Relaxed structures from a DFT study of the aqueous cleavage of the Si-O bond of Si(CH2NH2)(OH)2-OSiH3 (a cluster model of a low-k film or a silane's monolayer) by F⁻; 3 further explicit waters

They can include metastable forms and fragments. Learned potentials proposed many of the starting structures.

The reactants' complex (1 C, 1 F, 15 H, 1 N, 6 O and 2 Si atoms, charge -1, singlet), relaxed in B3LYP-D4 in a continuum of water:
26
pbc="F F F"
N -2.15 0.196 -0.842
C -1.796 -0.625 0.359
Si 0.078 -0.787 0.619
O 0.663 -1.667 -0.656
O 0.777 0.624 0.835
O 0.24 -1.796 1.924
Si 0.779 -1.758 3.476
F -0.501 -0.642 -2.735
O 2.726 1.271 -0.805
O -0.558 2.57 -0.438
O 0.79 1.663 -2.795
H -1.644 -0.16 -1.702
H -1.832 1.179 -0.718
H -2.245 -1.62 0.225
H -2.271 -0.163 1.237
H 0.311 -1.345 -1.535
H -3.159 0.202 -1.022
H 0.479 -3.071 4.095
H 0.097 -0.687 4.246
H 2.244 -1.522 3.521
H 3.29 0.494 -0.933
H 2.018 0.978 -0.147
H -0.043 1.919 0.12
H -0.159 2.445 -1.327
H 1.551 1.51 -2.189
H 0.313 0.792 -2.814

The products' complex (1 C, 1 F, 15 H, 1 N, 6 O and 2 Si atoms, charge -1, singlet), relaxed in B3LYP-D4 in a continuum of water:
26
pbc="F F F"
N 0.81 0.66 1.608
C -0.465 0.201 2.24
Si -1.487 -0.905 1.09
O -2.002 0.014 -0.172
O -0.763 -2.26 0.716
O 0.072 1.438 -0.847
Si 0.06 2.923 -1.475
F -2.857 -1.176 1.945
O -0.445 -2.702 -1.874
O 1.915 -1.837 0.635
O 1.449 -0.624 -1.884
H 1.317 1.324 2.203
H 0.613 1.114 0.66
H -0.217 -0.326 3.173
H -1.044 1.098 2.509
H -1.268 0.61 -0.536
H 1.435 -0.148 1.415
H 0.672 3.937 -0.56
H 0.82 3.01 -2.761
H -1.323 3.41 -1.773
H -1.283 -2.509 -2.32
H -0.629 -2.556 -0.895
H 1.946 -1.434 -0.262
H 0.961 -2.111 0.712
H 0.949 0.166 -1.537
H 0.763 -1.317 -2.008

An intermediate (1 C, 1 F, 15 H, 1 N, 6 O and 2 Si atoms, charge -1, singlet), relaxed in B3LYP-D4 in a continuum of water:
26
pbc="F F F"
N -1.954 -0.018 -1.671
C -0.858 -1.038 -1.66
Si 0.15 -1.021 -0.027
O 0.278 -2.378 0.993
O 0.981 0.347 0.283
O -1.347 -0.567 0.876
Si -1.541 0.396 2.165
F 1.486 -1.774 -0.997
O -0.315 2.224 -1.005
O 2.384 0.59 2.481
O 3.134 0.714 -1.157
H -1.538 0.935 -1.589
H -2.545 -0.147 -0.839
H -0.213 -0.823 -2.521
H -1.321 -2.023 -1.827
H 1.027 -2.93 0.727
H -2.538 -0.058 -2.514
H -0.574 0.109 3.264
H -2.909 0.19 2.721
H -1.42 1.846 1.844
H 0.232 1.554 -0.472
H 0.262 2.497 -1.733
H 1.762 0.473 3.213
H 1.818 0.485 1.65
H 2.3 0.554 -0.601
H 3.259 -0.136 -1.602

An intermediate (1 C, 1 F, 15 H, 1 N, 6 O and 2 Si atoms, charge -1, singlet), relaxed in B3LYP-D4 in a continuum of water:
26
pbc="F F F"
N -2.474 -0.325 0.081
C -1.223 0.021 0.783
Si 0.297 -1.059 0.447
O 0.876 -2.114 1.636
O 1.06 -1.009 -1.072
O 1.382 0.2 1.048
Si 2.599 0.175 2.134
F -0.715 -2.399 -0.166
O -2.369 0.797 -2.361
O 1.189 2.628 -0.301
O 0.341 1.231 -2.591
H -3.283 0.073 0.562
H -2.603 -1.337 0.07
H -0.959 1.061 0.538
H -1.35 0.003 1.885
H 0.481 -2.996 1.581
H 0.715 -1.696 -1.661
H 2.131 -0.097 3.52
H 3.225 1.525 2.133
H 3.659 -0.814 1.801
H -2.689 0.154 -3.011
H -2.44 0.322 -1.456
H 0.86 2.297 -1.165
H 1.257 1.801 0.228
H 0.675 0.444 -2.105
H -0.641 1.115 -2.558

A reactant or product on its own (1 C, 9 H, 1 N, 3 O and 2 Si atoms, singlet), relaxed in B3LYP-D4 in a continuum of water:
16
pbc="F F F"
N -1.386 0.864 1.122
C -1.497 -0.563 0.67
Si -0.213 -1.041 -0.641
O -0.332 -2.544 -1.063
O -0.362 0.094 -1.868
O 1.223 -0.565 0.052
Si 2.578 0.308 -0.259
H -2.096 1.108 1.825
H -1.5 1.524 0.34
H -1.393 -1.19 1.566
H -2.518 -0.697 0.283
H -0.468 1.059 1.544
H -1.032 -0.085 -2.544
H 3.515 0.127 0.876
H 2.251 1.751 -0.392
H 3.232 -0.15 -1.51

A reactant or product on its own (1 C, 1 F, 6 H, 1 N, 2 O and 1 Si atoms, singlet), relaxed in B3LYP-D4 in a continuum of water:
12
pbc="F F F"
N 1.35 0.283 0.598
C 0 0.844 0.259
Si -1.268 -0.456 -0.269
O -0.469 -1.493 -1.298
O -2.627 0.149 -0.735
F -1.366 -1.424 1.056
H 1.746 -0.255 -0.185
H 1.315 -0.35 1.408
H 0.151 1.566 -0.556
H -0.347 1.404 1.14
H -0.513 -1.291 -2.245
H 2.028 1.022 0.828
